Relaxed crystal structures

Ag40InSb7S32 (Cm), relaxed in r2SCANh:
{"group": "Cm", "cell": {"a": 17.666, "b": 15.605, "c": 15.215, "beta": 124.95}, "sites": [["Ag", "2a", 0, 0, 0], ["Ag", "2a", 0.1073, 0, 0.7155], ["Ag", "2a", 0.4934, 0, 0.9956], ["Ag", "2a", 0.6032, 0, 0.7082], ["Ag", "4b", 0.0269, 0.4053, 0.2308], ["Ag", "4b", 0.0277, 0.3443, 0.4141], ["Ag", "4b", 0.0328, 0.0922, 0.2322], ["Ag", "4b", 0.0327, 0.1521, 0.4169], ["Ag", "4b", 0.1523, 0.346, 0.9719], ["Ag", "4b", 0.1578, 0.1611, 0.979], ["Ag", "4b", 0.217, 0.3456, 0.2896], ["Ag", "4b", 0.2189, 0.1536, 0.2937], ["Ag", "4b", 0.2421, 0.2457, 0.4893], ["Ag", "4b", 0.2794, 0.0962, 0.9132], ["Ag", "4b", 0.2812, 0.4037, 0.9148], ["Ag", "4b", 0.2822, 0.1604, 0.7326], ["Ag", "4b", 0.2867, 0.3475, 0.7325], ["Ag", "4b", 0.3508, 0.2512, 0.209], ["Ag", "4b", 0.4033, 0.0928, 0.4741], ["Ag", "4b", 0.4055, 0.4037, 0.4776], ["Ag", "4b", 0.4672, 0.0959, 0.7939], ["Ag", "4b", 0.4773, 0.403, 0.8003], ["In", "2a", 0.773, 0, 0.517], ["Sb", "2a", 0.2303, 0, 0.5283], ["Sb", "2a", 0.3043, 0, 0.1817], ["Sb", "2a", 0.807, 0, 0.1822], ["Sb", "4b", 0.0597, 0.2549, 0.6813], ["Sb", "4b", 0.4798, 0.2494, 0.0279], ["S", "2a", 0.1149, 0, 0.8837], ["S", "2a", 0.1796, 0, 0.3391], ["S", "2a", 0.3352, 0, 0.828], ["S", "2a", 0.444, 0, 0.3681], ["S", "2a", 0.6076, 0, 0.873], ["S", "2a", 0.6687, 0, 0.3247], ["S", "2a", 0.8407, 0, 0.8346], ["S", "2a", 0.9437, 0, 0.3718], ["S", "4b", 0.0832, 0.2494, 0.3274], ["S", "4b", 0.0912, 0.3661, 0.0851], ["S", "4b", 0.0933, 0.1359, 0.0879], ["S", "4b", 0.1099, 0.1355, 0.6222], ["S", "4b", 0.1138, 0.3673, 0.6188], ["S", "4b", 0.1968, 0.252, 0.8693], ["S", "4b", 0.3426, 0.1149, 0.5871], ["S", "4b", 0.3523, 0.3694, 0.5993], ["S", "4b", 0.355, 0.1155, 0.1187], ["S", "4b", 0.3582, 0.2507, 0.3764], ["S", "4b", 0.3604, 0.3854, 0.1219], ["S", "4b", 0.4301, 0.2496, 0.8402]]}

YAg40Sb7S32 (Cm), relaxed in r2SCANh:
{"group": "Cm", "cell": {"a": 17.654, "b": 15.607, "c": 15.037, "beta": 124.42}, "sites": [["Ag", "2a", 0, 0, 0], ["Ag", "2a", 0.1034, 0, 0.7408], ["Ag", "2a", 0.4823, 0, 0.0112], ["Ag", "2a", 0.5949, 0, 0.7039], ["Ag", "4b", 0.0653, 0.1427, 0.2976], ["Ag", "4b", 0.0662, 0.0927, 0.4847], ["Ag", "4b", 0.0738, 0.4076, 0.4717], ["Ag", "4b", 0.0973, 0.3293, 0.3106], ["Ag", "4b", 0.1121, 0.0985, 0.9236], ["Ag", "4b", 0.1299, 0.4055, 0.9266], ["Ag", "4b", 0.201, 0.0916, 0.2398], ["Ag", "4b", 0.2155, 0.4057, 0.2551], ["Ag", "4b", 0.2592, 0.2451, 0.5161], ["Ag", "4b", 0.3059, 0.1733, 0.9853], ["Ag", "4b", 0.3121, 0.0973, 0.8056], ["Ag", "4b", 0.3145, 0.356, 0.979], ["Ag", "4b", 0.3244, 0.4036, 0.7999], ["Ag", "4b", 0.3565, 0.2444, 0.2162], ["Ag", "4b", 0.3873, 0.1401, 0.4082], ["Ag", "4b", 0.3923, 0.333, 0.4304], ["Ag", "4b", 0.4411, 0.3299, 0.7337], ["Ag", "4b", 0.445, 0.1464, 0.7441], ["Y", "2a", 0.3556, 0, 0.1375], ["Sb", "2a", 0.2926, 0, 0.5386], ["Sb", "2a", 0.8006, 0, 0.5357], ["Sb", "2a", 0.8764, 0, 0.1932], ["Sb", "4b", 0.036, 0.2611, 0.0386], ["Sb", "4b", 0.1164, 0.2575, 0.6839], ["S", "2a", 0.1591, 0, 0.3471], ["S", "2a", 0.2677, 0, 0.9026], ["S", "2a", 0.4337, 0, 0.3534], ["S", "2a", 0.4922, 0, 0.8547], ["S", "2a", 0.6643, 0, 0.3474], ["S", "2a", 0.7531, 0, 0.8694], ["S", "2a", 0.9208, 0, 0.3802], ["S", "2a", 0.9771, 0, 0.8191], ["S", "4b", 0.0128, 0.1352, 0.6336], ["S", "4b", 0.0148, 0.2472, 0.3816], ["S", "4b", 0.1634, 0.2589, 0.8715], ["S", "4b", 0.2381, 0.1142, 0.5994], ["S", "4b", 0.2443, 0.3843, 0.5935], ["S", "4b", 0.245, 0.1236, 0.1123], ["S", "4b", 0.2485, 0.2443, 0.3441], ["S", "4b", 0.2646, 0.3844, 0.1302], ["S", "4b", 0.4026, 0.2451, 0.849], ["S", "4b", 0.4736, 0.1329, 0.1049], ["S", "4b", 0.4894, 0.3653, 0.091], ["S", "4b", 0.4982, 0.1335, 0.6205]]}

Ag40Sb7BS32 (Cm), relaxed in r2SCANh:
{"group": "Cm", "cell": {"a": 17.665, "b": 15.526, "c": 15.177, "beta": 125.43}, "sites": [["Ag", "2a", 0, 0, 0], ["Ag", "2a", 0.1091, 0, 0.7082], ["Ag", "2a", 0.4918, 0, 0.9782], ["Ag", "2a", 0.6007, 0, 0.7085], ["Ag", "4b", 0.0628, 0.0929, 0.4688], ["Ag", "4b", 0.0629, 0.3468, 0.2803], ["Ag", "4b", 0.0664, 0.4043, 0.4713], ["Ag", "4b", 0.0701, 0.1545, 0.289], ["Ag", "4b", 0.1251, 0.4033, 0.9107], ["Ag", "4b", 0.1312, 0.0964, 0.9075], ["Ag", "4b", 0.1914, 0.092, 0.2208], ["Ag", "4b", 0.1968, 0.4061, 0.2387], ["Ag", "4b", 0.2393, 0.255, 0.4851], ["Ag", "4b", 0.3113, 0.4061, 0.777], ["Ag", "4b", 0.3127, 0.3445, 0.9662], ["Ag", "4b", 0.317, 0.0964, 0.783], ["Ag", "4b", 0.3175, 0.1582, 0.9707], ["Ag", "4b", 0.3522, 0.2528, 0.2072], ["Ag", "4b", 0.3773, 0.1517, 0.4072], ["Ag", "4b", 0.3788, 0.3434, 0.4146], ["Ag", "4b", 0.4413, 0.1649, 0.7222], ["Ag", "4b", 0.4416, 0.3528, 0.7235], ["Sb", "2a", 0.29, 0, 0.5178], ["Sb", "2a", 0.3716, 0, 0.1768], ["Sb", "2a", 0.8642, 0, 0.1743], ["Sb", "4b", 0.0392, 0.2474, 0.0164], ["Sb", "4b", 0.1194, 0.2502, 0.6753], ["B", "2a", 0.719, 0, 0.4987], ["S", "2a", 0.1507, 0, 0.3292], ["S", "2a", 0.2678, 0, 0.8754], ["S", "2a", 0.4191, 0, 0.3652], ["S", "2a", 0.4846, 0, 0.8111], ["S", "2a", 0.6563, 0, 0.3496], ["S", "2a", 0.7625, 0, 0.8714], ["S", "2a", 0.9151, 0, 0.3634], ["S", "2a", 0.9927, 0, 0.8327], ["S", "4b", 0.0053, 0.3649, 0.6141], ["S", "4b", 0.0085, 0.1326, 0.6153], ["S", "4b", 0.0135, 0.2516, 0.3728], ["S", "4b", 0.168, 0.2503, 0.8638], ["S", "4b", 0.2368, 0.1172, 0.5769], ["S", "4b", 0.2372, 0.2474, 0.3204], ["S", "4b", 0.2443, 0.3983, 0.5721], ["S", "4b", 0.251, 0.3848, 0.1162], ["S", "4b", 0.2588, 0.1158, 0.1147], ["S", "4b", 0.3984, 0.2534, 0.8276], ["S", "4b", 0.4863, 0.3641, 0.0815], ["S", "4b", 0.4914, 0.1325, 0.0775]]}

LaAg40Sb7S32 (Cm), relaxed in r2SCANh:
{"group": "Cm", "cell": {"a": 17.573, "b": 15.634, "c": 15.121, "beta": 124.53}, "sites": [["Ag", "2a", 0, 0, 0], ["Ag", "2a", 0.1058, 0, 0.7405], ["Ag", "2a", 0.4883, 0, 0.0122], ["Ag", "2a", 0.5968, 0, 0.7047], ["Ag", "4b", 0.0667, 0.0929, 0.4842], ["Ag", "4b", 0.0677, 0.1444, 0.299], ["Ag", "4b", 0.0724, 0.4073, 0.4794], ["Ag", "4b", 0.0917, 0.333, 0.3109], ["Ag", "4b", 0.1157, 0.0966, 0.9262], ["Ag", "4b", 0.132, 0.4056, 0.9276], ["Ag", "4b", 0.204, 0.0913, 0.2412], ["Ag", "4b", 0.2097, 0.407, 0.2506], ["Ag", "4b", 0.2566, 0.2458, 0.5131], ["Ag", "4b", 0.3076, 0.1695, 0.9848], ["Ag", "4b", 0.3127, 0.097, 0.8032], ["Ag", "4b", 0.3156, 0.3532, 0.9797], ["Ag", "4b", 0.3237, 0.4041, 0.8001], ["Ag", "4b", 0.3561, 0.244, 0.2182], ["Ag", "4b", 0.3861, 0.1473, 0.416], ["Ag", "4b", 0.3885, 0.3389, 0.4314], ["Ag", "4b", 0.443, 0.3319, 0.7359], ["Ag", "4b", 0.4465, 0.1483, 0.7466], ["La", "2a", 0.3782, 0, 0.1588], ["Sb", "2a", 0.2948, 0, 0.5386], ["Sb", "2a", 0.7968, 0, 0.5336], ["Sb", "2a", 0.8759, 0, 0.1937], ["Sb", "4b", 0.0394, 0.2565, 0.0373], ["Sb", "4b", 0.1191, 0.2553, 0.6874], ["S", "2a", 0.1609, 0, 0.3475], ["S", "2a", 0.2699, 0, 0.901], ["S", "2a", 0.4309, 0, 0.3731], ["S", "2a", 0.4928, 0, 0.8524], ["S", "2a", 0.6583, 0, 0.3451], ["S", "2a", 0.7551, 0, 0.8728], ["S", "2a", 0.9207, 0, 0.3802], ["S", "2a", 0.9786, 0, 0.8209], ["S", "4b", 0.0015, 0.3651, 0.6255], ["S", "4b", 0.0132, 0.1343, 0.6341], ["S", "4b", 0.0146, 0.247, 0.3827], ["S", "4b", 0.1653, 0.2575, 0.8736], ["S", "4b", 0.2396, 0.1144, 0.5983], ["S", "4b", 0.2438, 0.384, 0.594], ["S", "4b", 0.2454, 0.2475, 0.3417], ["S", "4b", 0.2477, 0.1234, 0.1142], ["S", "4b", 0.2639, 0.3845, 0.1313], ["S", "4b", 0.4034, 0.247, 0.8493], ["S", "4b", 0.4785, 0.1343, 0.1018], ["S", "4b", 0.4908, 0.3661, 0.0924]]}

LuAg40Sb7S32 (Cm), relaxed in r2SCANh:
{"group": "Cm", "cell": {"a": 17.696, "b": 15.604, "c": 15.011, "beta": 124.5}, "sites": [["Ag", "2a", 0, 0, 0], ["Ag", "2a", 0.106, 0, 0.744], ["Ag", "2a", 0.4843, 0, 0.0148], ["Ag", "2a", 0.5958, 0, 0.7077], ["Ag", "4b", 0.0653, 0.1406, 0.299], ["Ag", "4b", 0.0678, 0.0926, 0.4876], ["Ag", "4b", 0.0755, 0.4075, 0.4683], ["Ag", "4b", 0.1014, 0.3251, 0.3117], ["Ag", "4b", 0.1127, 0.0998, 0.9231], ["Ag", "4b", 0.1307, 0.4054, 0.9278], ["Ag", "4b", 0.2031, 0.0918, 0.2436], ["Ag", "4b", 0.2175, 0.4055, 0.2573], ["Ag", "4b", 0.2625, 0.2441, 0.5205], ["Ag", "4b", 0.309, 0.1743, 0.9898], ["Ag", "4b", 0.3148, 0.0971, 0.8105], ["Ag", "4b", 0.3161, 0.3564, 0.9812], ["Ag", "4b", 0.3255, 0.4037, 0.8013], ["Ag", "4b", 0.3577, 0.2443, 0.2169], ["Ag", "4b", 0.3909, 0.1386, 0.4091], ["Ag", "4b", 0.3947, 0.3328, 0.4317], ["Ag", "4b", 0.4414, 0.3301, 0.734], ["Ag", "4b", 0.4461, 0.1468, 0.7454], ["Lu", "2a", 0.3486, 0, 0.1351], ["Sb", "2a", 0.2941, 0, 0.5427], ["Sb", "2a", 0.8027, 0, 0.5373], ["Sb", "2a", 0.8774, 0, 0.1947], ["Sb", "4b", 0.0372, 0.2612, 0.0407], ["Sb", "4b", 0.1178, 0.2582, 0.6855], ["S", "2a", 0.161, 0, 0.3503], ["S", "2a", 0.2703, 0, 0.9083], ["S", "2a", 0.4355, 0, 0.3488], ["S", "2a", 0.4933, 0, 0.8568], ["S", "2a", 0.6666, 0, 0.3491], ["S", "2a", 0.7547, 0, 0.8714], ["S", "2a", 0.9225, 0, 0.3824], ["S", "2a", 0.9786, 0, 0.8201], ["S", "4b", 0.0153, 0.1353, 0.6361], ["S", "4b", 0.0161, 0.2469, 0.3826], ["S", "4b", 0.1655, 0.2587, 0.874], ["S", "4b", 0.2393, 0.1141, 0.6032], ["S", "4b", 0.2452, 0.1232, 0.1138], ["S", "4b", 0.2457, 0.3845, 0.5946], ["S", "4b", 0.2522, 0.2433, 0.3483], ["S", "4b", 0.2658, 0.3843, 0.1319], ["S", "4b", 0.4039, 0.245, 0.8505], ["S", "4b", 0.4759, 0.1334, 0.108], ["S", "4b", 0.4908, 0.3658, 0.0925], ["S", "4b", 0.4992, 0.1331, 0.6218]]}

Ag40ScSb7S32 (Cm), relaxed in r2SCANh:
{"group": "Cm", "cell": {"a": 17.781, "b": 15.614, "c": 14.996, "beta": 124.92}, "sites": [["Ag", "2a", 0, 0, 0], ["Ag", "2a", 0.1081, 0, 0.6989], ["Ag", "2a", 0.4864, 0, 0.968], ["Ag", "2a", 0.6028, 0, 0.721], ["Ag", "4b", 0.0248, 0.0928, 0.2574], ["Ag", "4b", 0.0298, 0.4072, 0.2261], ["Ag", "4b", 0.035, 0.3631, 0.4171], ["Ag", "4b", 0.1524, 0.1503, 0.9719], ["Ag", "4b", 0.1595, 0.3329, 0.9858], ["Ag", "4b", 0.2036, 0.1382, 0.3039], ["Ag", "4b", 0.2038, 0.3362, 0.285], ["Ag", "4b", 0.242, 0.2448, 0.5005], ["Ag", "4b", 0.2756, 0.4041, 0.9158], ["Ag", "4b", 0.2791, 0.0959, 0.8978], ["Ag", "4b", 0.2804, 0.3531, 0.7326], ["Ag", "4b", 0.2826, 0.1717, 0.7171], ["Ag", "4b", 0.3336, 0.2425, 0.1905], ["Ag", "4b", 0.3837, 0.4056, 0.4603], ["Ag", "4b", 0.3934, 0.0923, 0.4671], ["Ag", "4b", 0.4688, 0.4049, 0.7899], ["Ag", "4b", 0.4861, 0.1025, 0.7978], ["Ag", "4b", 0.4945, 0.318, 0.4056], ["Sc", "2a", 0.2673, 0, 0.5809], ["Sb", "2a", 0.3028, 0, 0.167], ["Sb", "2a", 0.7237, 0, 0.5227], ["Sb", "2a", 0.7963, 0, 0.1788], ["Sb", "4b", 0.0588, 0.2429, 0.6771], ["Sb", "4b", 0.4783, 0.2581, 0.0283], ["S", "2a", 0.1068, 0, 0.8632], ["S", "2a", 0.1662, 0, 0.374], ["S", "2a", 0.3232, 0, 0.7959], ["S", "2a", 0.4355, 0, 0.3616], ["S", "2a", 0.6188, 0, 0.8966], ["S", "2a", 0.6755, 0, 0.333], ["S", "2a", 0.8399, 0, 0.8381], ["S", "2a", 0.9324, 0, 0.3674], ["S", "4b", 0.0798, 0.3653, 0.0778], ["S", "4b", 0.0828, 0.2539, 0.3354], ["S", "4b", 0.0963, 0.133, 0.0912], ["S", "4b", 0.1068, 0.3677, 0.6236], ["S", "4b", 0.1147, 0.1361, 0.6085], ["S", "4b", 0.1948, 0.2463, 0.8674], ["S", "4b", 0.335, 0.3843, 0.5842], ["S", "4b", 0.3414, 0.2423, 0.3616], ["S", "4b", 0.3543, 0.3849, 0.1227], ["S", "4b", 0.3566, 0.1239, 0.6017], ["S", "4b", 0.3584, 0.1137, 0.1079], ["S", "4b", 0.4287, 0.2567, 0.8381]]}

Ag40BiSb7S32 (Cm), relaxed in r2SCANh:
{"group": "Cm", "cell": {"a": 17.565, "b": 15.608, "c": 15.214, "beta": 125.13}, "sites": [["Ag", "2a", 0, 0, 0], ["Ag", "2a", 0.1055, 0, 0.7091], ["Ag", "2a", 0.4961, 0, 0.9911], ["Ag", "2a", 0.6032, 0, 0.7111], ["Ag", "4b", 0.027, 0.157, 0.412], ["Ag", "4b", 0.0325, 0.3478, 0.4148], ["Ag", "4b", 0.0335, 0.093, 0.2316], ["Ag", "4b", 0.035, 0.407, 0.2316], ["Ag", "4b", 0.1568, 0.156, 0.9746], ["Ag", "4b", 0.1569, 0.3414, 0.9762], ["Ag", "4b", 0.2199, 0.345, 0.2906], ["Ag", "4b", 0.2209, 0.1531, 0.2947], ["Ag", "4b", 0.2475, 0.2502, 0.4956], ["Ag", "4b", 0.2808, 0.4045, 0.9143], ["Ag", "4b", 0.2833, 0.0955, 0.9144], ["Ag", "4b", 0.2852, 0.3455, 0.7325], ["Ag", "4b", 0.2859, 0.16, 0.7324], ["Ag", "4b", 0.3527, 0.2491, 0.2086], ["Ag", "4b", 0.4045, 0.4072, 0.4742], ["Ag", "4b", 0.4055, 0.0928, 0.4755], ["Ag", "4b", 0.4715, 0.4044, 0.7926], ["Ag", "4b", 0.473, 0.0959, 0.7922], ["Bi", "2a", 0.2266, 0, 0.5301], ["Sb", "2a", 0.3081, 0, 0.1816], ["Sb", "2a", 0.7291, 0, 0.524], ["Sb", "2a", 0.8082, 0, 0.1828], ["Sb", "4b", 0.0592, 0.2493, 0.6823], ["Sb", "4b", 0.4798, 0.251, 0.0248], ["S", "2a", 0.1123, 0, 0.8765], ["S", "2a", 0.18, 0, 0.3355], ["S", "2a", 0.3353, 0, 0.8246], ["S", "2a", 0.4476, 0, 0.3695], ["S", "2a", 0.6142, 0, 0.8812], ["S", "2a", 0.6828, 0, 0.337], ["S", "2a", 0.84, 0, 0.832], ["S", "2a", 0.9487, 0, 0.3702], ["S", "4b", 0.0872, 0.2505, 0.3292], ["S", "4b", 0.0917, 0.3658, 0.0854], ["S", "4b", 0.0947, 0.1352, 0.0873], ["S", "4b", 0.1101, 0.3658, 0.621], ["S", "4b", 0.1118, 0.135, 0.6197], ["S", "4b", 0.1993, 0.2497, 0.8694], ["S", "4b", 0.3427, 0.3849, 0.5867], ["S", "4b", 0.3459, 0.1185, 0.5896], ["S", "4b", 0.3605, 0.115, 0.12], ["S", "4b", 0.3595, 0.3846, 0.1206], ["S", "4b", 0.3615, 0.2501, 0.3773], ["S", "4b", 0.4334, 0.2512, 0.838]]}

Ag40GaSb7S32 (Cm), relaxed in r2SCANh:
{"group": "Cm", "cell": {"a": 17.686, "b": 15.576, "c": 15.23, "beta": 125.24}, "sites": [["Ag", "2a", 0, 0, 0], ["Ag", "2a", 0.1077, 0, 0.7117], ["Ag", "2a", 0.4885, 0, 0.9869], ["Ag", "2a", 0.5992, 0, 0.7048], ["Ag", "4b", 0.0293, 0.152, 0.4104], ["Ag", "4b", 0.0286, 0.3441, 0.4113], ["Ag", "4b", 0.0303, 0.092, 0.2262], ["Ag", "4b", 0.0308, 0.4051, 0.2314], ["Ag", "4b", 0.1503, 0.3445, 0.9684], ["Ag", "4b", 0.1553, 0.1588, 0.9724], ["Ag", "4b", 0.2154, 0.3454, 0.2824], ["Ag", "4b", 0.2179, 0.1536, 0.2911], ["Ag", "4b", 0.2419, 0.2477, 0.487], ["Ag", "4b", 0.2769, 0.4034, 0.9093], ["Ag", "4b", 0.2795, 0.1637, 0.7262], ["Ag", "4b", 0.281, 0.0967, 0.9101], ["Ag", "4b", 0.2831, 0.3514, 0.7269], ["Ag", "4b", 0.3509, 0.2499, 0.206], ["Ag", "4b", 0.4024, 0.4043, 0.4716], ["Ag", "4b", 0.4032, 0.0929, 0.4704], ["Ag", "4b", 0.4648, 0.096, 0.7889], ["Ag", "4b", 0.4726, 0.4042, 0.792], ["Ga", "2a", 0.7775, 0, 0.505], ["Sb", "2a", 0.2287, 0, 0.5232], ["Sb", "2a", 0.3048, 0, 0.176], ["Sb", "2a", 0.8046, 0, 0.1768], ["Sb", "4b", 0.0564, 0.2527, 0.6765], ["Sb", "4b", 0.4776, 0.2511, 0.0217], ["S", "2a", 0.1118, 0, 0.8771], ["S", "2a", 0.1778, 0, 0.3338], ["S", "2a", 0.3301, 0, 0.8187], ["S", "2a", 0.4433, 0, 0.3637], ["S", "2a", 0.6058, 0, 0.8709], ["S", "2a", 0.6748, 0, 0.3286], ["S", "2a", 0.8403, 0, 0.8342], ["S", "2a", 0.9424, 0, 0.3666], ["S", "4b", 0.0823, 0.2486, 0.3233], ["S", "4b", 0.0872, 0.3667, 0.0792], ["S", "4b", 0.0936, 0.1362, 0.084], ["S", "4b", 0.108, 0.1353, 0.6168], ["S", "4b", 0.109, 0.3671, 0.615], ["S", "4b", 0.1944, 0.2512, 0.8649], ["S", "4b", 0.3411, 0.1154, 0.5819], ["S", "4b", 0.3424, 0.379, 0.5885], ["S", "4b", 0.3574, 0.1155, 0.1152], ["S", "4b", 0.3571, 0.2512, 0.3726], ["S", "4b", 0.3578, 0.3849, 0.117], ["S", "4b", 0.4276, 0.2515, 0.8332]]}

Ag40AlSb7S32 (Cm), relaxed in r2SCANh:
{"group": "Cm", "cell": {"a": 17.7, "b": 15.556, "c": 15.23, "beta": 125.23}, "sites": [["Ag", "2a", 0, 0, 0], ["Ag", "2a", 0.1069, 0, 0.7098], ["Ag", "2a", 0.4887, 0, 0.9865], ["Ag", "2a", 0.6, 0, 0.7051], ["Ag", "4b", 0.0282, 0.1535, 0.4096], ["Ag", "4b", 0.0294, 0.3459, 0.4105], ["Ag", "4b", 0.0303, 0.0922, 0.2265], ["Ag", "4b", 0.0298, 0.405, 0.2285], ["Ag", "4b", 0.1503, 0.3445, 0.9681], ["Ag", "4b", 0.1547, 0.1588, 0.9712], ["Ag", "4b", 0.2157, 0.3467, 0.2834], ["Ag", "4b", 0.2174, 0.1544, 0.2903], ["Ag", "4b", 0.2418, 0.2479, 0.487], ["Ag", "4b", 0.2773, 0.4033, 0.9092], ["Ag", "4b", 0.28, 0.0968, 0.9084], ["Ag", "4b", 0.2796, 0.1634, 0.7254], ["Ag", "4b", 0.2834, 0.3512, 0.7268], ["Ag", "4b", 0.3509, 0.2495, 0.2056], ["Ag", "4b", 0.4025, 0.0932, 0.4691], ["Ag", "4b", 0.4026, 0.4052, 0.4718], ["Ag", "4b", 0.465, 0.0962, 0.7882], ["Ag", "4b", 0.4724, 0.404, 0.7913], ["Al", "2a", 0.7799, 0, 0.5037], ["Sb", "2a", 0.2288, 0, 0.5228], ["Sb", "2a", 0.3043, 0, 0.1748], ["Sb", "2a", 0.8047, 0, 0.1766], ["Sb", "4b", 0.0565, 0.2533, 0.6755], ["Sb", "4b", 0.4779, 0.2511, 0.0214], ["S", "2a", 0.1115, 0, 0.8756], ["S", "2a", 0.1776, 0, 0.3334], ["S", "2a", 0.3304, 0, 0.8183], ["S", "2a", 0.4427, 0, 0.3627], ["S", "2a", 0.6058, 0, 0.8706], ["S", "2a", 0.6738, 0, 0.33], ["S", "2a", 0.8407, 0, 0.8341], ["S", "2a", 0.9426, 0, 0.3663], ["S", "4b", 0.0826, 0.2491, 0.3228], ["S", "4b", 0.0875, 0.3668, 0.0792], ["S", "4b", 0.0938, 0.1362, 0.0836], ["S", "4b", 0.108, 0.1356, 0.6158], ["S", "4b", 0.1097, 0.3676, 0.6143], ["S", "4b", 0.1942, 0.2514, 0.8641], ["S", "4b", 0.3411, 0.1155, 0.5813], ["S", "4b", 0.3425, 0.3797, 0.5877], ["S", "4b", 0.3568, 0.1155, 0.1139], ["S", "4b", 0.357, 0.2516, 0.372], ["S", "4b", 0.3579, 0.3849, 0.1168], ["S", "4b", 0.4277, 0.2514, 0.8328]]}
